Relaxed surfaces of CCaSm2F4 (R-3m)

Miller indices refer to the conventional cell with roughly a = 3.8 Å, c = 28.4 Å. A slab's termination, or an adsorbate's site, needn't be the most stable one. Unless it was free, the lattice is the bulk crystal's, which may come from another functional.

A (0001) slab (2 C, 2 Ca, 8 F and 4 Sm atoms), relaxed in r2SCAN with the first 8 atoms held:
16
Lattice="3.7879 0 0 -1.894 3.2804 0 0 0 33.3" pbc="T T F"
Sm 1.894 1.093 11.999
C 0 0 13.404
Sm 0 2.187 14.81
F 1.894 1.093 15.895
F 0 2.187 17.405
Ca 1.894 1.093 18.242
F 0 0 19.078
F 1.894 1.093 20.588
F 0 0 7.751
Ca 0 2.187 8.579
F 1.894 1.093 9.423
F 0 2.187 10.909
Sm 0 0 21.675
C 0 2.187 23.076
Sm 1.894 1.093 24.486
F 0 0 25.592

A (10-14) slab (4 C, 4 Ca, 16 F and 8 Sm atoms), relaxed in r2SCAN:
32
Lattice="3.7879 0 0 0 10.6177 0 0 0 26.3608" pbc="T T F"
F 0 4.779 7.617
F 1.894 1.426 8.037
Sm 1.894 6.191 8.426
Ca 0 2.611 8.649
C 0 7.816 8.899
Sm 1.894 9.606 9.141
F 1.894 3.869 9.332
F 0 0.433 9.64
F 1.894 6.056 10.736
F 0 2.738 10.974
Sm 0 7.518 11.302
Ca 1.894 3.932 11.681
C 1.894 9.283 11.675
Sm 0 0.361 12.078
F 0 5.149 12.345
F 1.894 1.818 12.61
F 0 7.449 13.75
F 1.894 4.117 14.016
Sm 1.894 8.905 14.283
Ca 0 5.335 14.68
C 0 10.601 14.685
Sm 1.894 1.748 15.059
F 1.894 6.528 15.387
F 0 3.211 15.624
F 1.894 8.833 16.721
F 0 5.397 17.029
Sm 0 10.278 17.22
C 1.894 1.451 17.461
Ca 1.894 6.655 17.712
Sm 0 3.075 17.935
F 0 7.841 18.324
F 1.894 4.488 18.744

A (10-17) slab (5 C, 5 Ca, 20 F and 10 Sm atoms), relaxed in r2SCAN with the first 16 atoms held:
40
Lattice="3.7879 0 0 -1.894 12.3367 0 0 0 27.545" pbc="T T F"
F 0 12.082 11.42
Ca 0 1.08 11.759
F 1.894 2.415 12.097
F 1.894 4.956 12.875
C 1.894 8.266 13.045
Sm 0 10.047 13.03
Sm 0 6.485 13.059
F 1.894 11.576 13.215
F 0 1.781 13.993
Ca 1.894 3.115 14.331
F 0 4.45 14.67
F 0 6.991 15.448
Sm 1.894 8.521 15.632
C 0 10.301 15.618
Sm 1.894 12.082 15.603
F 1.894 1.275 15.787
F 1.894 0.842 7.614
Sm 0 5.878 7.998
F 1.894 7.357 7.965
Sm 0 2.423 8.065
C 1.894 4.08 8.146
F 1.894 10.149 8.874
Ca 0 11.405 9.167
F 0 0.446 9.531
F 0 2.892 10.344
C 0 6.239 10.426
Sm 1.894 8.038 10.355
Sm 1.894 4.425 10.532
F 0 9.538 10.636
F 1.894 3.777 16.614
Ca 0 5.102 17.049
F 1.894 6.472 17.282
C 0 0.024 18.007
F 1.894 9.075 17.986
Sm 1.894 1.714 18.061
Sm 0 10.612 18.18
F 0 3.204 18.485
F 0 6.092 19.217
Ca 1.894 7.368 19.379
F 0 8.7 19.844

A (1 0 -1 10) slab (5 C, 5 Ca, 20 F and 10 Sm atoms), relaxed in r2SCAN:
40
Lattice="3.7879 0 0 0 14.6005 0 0 0 24.9877" pbc="T T F"
F 0 7.9 7.693
Sm 1.894 6.461 8.004
F 0 10.667 8.076
F 0 13.292 8.147
Ca 1.894 11.985 8.25
F 0 1.589 8.385
C 0 4.77 8.484
Sm 1.894 3.112 8.642
Sm 0 8.958 9.93
F 1.894 10.498 9.93
F 1.894 13.201 10.138
Ca 0 14.569 10.098
F 1.894 1.356 10.335
C 1.894 7.233 10.34
F 1.894 3.922 10.83
Sm 0 5.468 10.789
F 0 12.951 11.957
Sm 1.894 11.415 12.165
F 0 1.02 12.276
Ca 1.894 2.387 12.494
C 0 9.687 12.494
F 0 3.754 12.711
Sm 1.894 7.959 12.822
F 0 6.423 13.03
F 1.894 0.851 14.158
Sm 0 13.906 14.198
C 1.894 12.14 14.648
F 1.894 3.417 14.652
Ca 0 4.804 14.889
F 1.894 6.172 14.85
F 1.894 8.876 15.057
Sm 0 10.416 15.058
Sm 1.894 1.661 16.346
C 0 0.003 16.504
F 0 3.184 16.603
Ca 1.894 7.389 16.738
F 0 6.082 16.841
F 0 8.707 16.912
Sm 1.894 12.913 16.983
F 0 11.474 17.295
